Relaxed surfaces of ZrPd5Si (P4/mmm)

Miller indices refer to the conventional cell with roughly a = 4.0 Å, c = 6.9 Å. A slab's termination, or an adsorbate's site, needn't be the most stable one. Unless it was free, the lattice is the bulk crystal's, which may come from another functional.

A (112) slab with H added as an adsorbate (HPd20Si4Zr4), relaxed in RPBE with the first 14 atoms held:
29
Lattice="5.7294 0 0 0 9.0345 0 0 0 22.0129" pbc="T T F"
Pd 1.443 2.887 6.232
Pd 4.286 2.887 6.232
Pd 2.865 5.337 6.407
Si 0 0.852 6.506
Zr 0 5.332 6.563
Pd 1.408 7.871 6.641
Pd 4.322 7.871 6.641
Pd 1.438 1.084 8.481
Pd 4.291 1.084 8.481
Zr 2.865 3.582 8.538
Pd 0 3.543 8.641
Si 2.865 8.097 8.586
Pd 1.423 6.064 8.851
Pd 4.307 6.064 8.851
Pd 1.439 8.328 10.672
Pd 4.29 8.328 10.672
Zr 0 1.775 10.942
Pd 2.865 1.798 10.879
Si 0 6.284 10.919
Pd 1.427 4.263 11.044
Pd 4.302 4.263 11.044
Pd 1.452 6.524 12.874
Pd 4.277 6.524 12.874
Zr 2.865 9.017 12.935
Si 2.865 4.504 13.033
Pd 0 0.015 13.129
Pd 1.431 2.452 13.284
Pd 4.298 2.452 13.284
H 0 1.544 14.129

A (112) slab with H added as an adsorbate (HPd20Si4Zr4), relaxed in RPBE with the first 14 atoms held:
29
Lattice="5.7294 0 0 0 9.0345 0 0 0 22.0129" pbc="T T F"
Pd 1.443 2.887 6.232
Pd 4.286 2.887 6.232
Pd 2.865 5.337 6.407
Si 0 0.852 6.506
Zr 0 5.332 6.563
Pd 1.408 7.871 6.641
Pd 4.322 7.871 6.641
Pd 1.438 1.084 8.481
Pd 4.291 1.084 8.481
Zr 2.865 3.582 8.538
Pd 0 3.543 8.641
Si 2.865 8.097 8.586
Pd 1.423 6.064 8.851
Pd 4.307 6.064 8.851
Pd 1.443 8.322 10.665
Pd 4.294 8.328 10.677
Pd 2.862 1.793 10.874
Zr 5.725 1.772 10.942
Si 0.001 6.282 10.919
Pd 1.425 4.253 11.048
Pd 4.298 4.268 11.035
Pd 1.45 6.514 12.87
Pd 4.273 6.526 12.87
Si 2.868 4.516 13.029
Zr 2.852 9.02 12.951
Pd 5.695 0.004 13.105
Pd 1.412 2.477 13.271
Pd 4.286 2.478 13.252
H 1.012 0.983 14.191

A (112) slab with CO added as an adsorbate (COPd20Si4Zr4), relaxed in RPBE with the first 14 atoms held:
30
Lattice="5.7294 0 0 0 9.0345 0 0 0 22.0129" pbc="T T F"
Pd 1.443 2.887 6.232
Pd 4.286 2.887 6.232
Pd 2.865 5.337 6.407
Si 0 0.852 6.506
Zr 0 5.332 6.563
Pd 1.408 7.871 6.641
Pd 4.322 7.871 6.641
Pd 1.438 1.084 8.481
Pd 4.291 1.084 8.481
Zr 2.865 3.582 8.538
Pd 0 3.543 8.641
Si 2.865 8.097 8.586
Pd 1.423 6.064 8.851
Pd 4.307 6.064 8.851
Pd 1.432 8.324 10.675
Pd 4.297 8.325 10.674
Zr 0 1.778 10.899
Pd 2.864 1.779 10.891
Si 0 6.256 10.902
Pd 1.434 4.245 11.059
Pd 4.295 4.245 11.059
Pd 1.443 6.518 12.875
Pd 4.285 6.518 12.874
Zr 2.864 8.96 12.923
Si 2.864 4.503 13.068
Pd 0 0.011 13.161
Pd 1.425 2.43 13.3
Pd 4.304 2.429 13.3
C 0 1.576 14.645
O 0 1.533 15.829
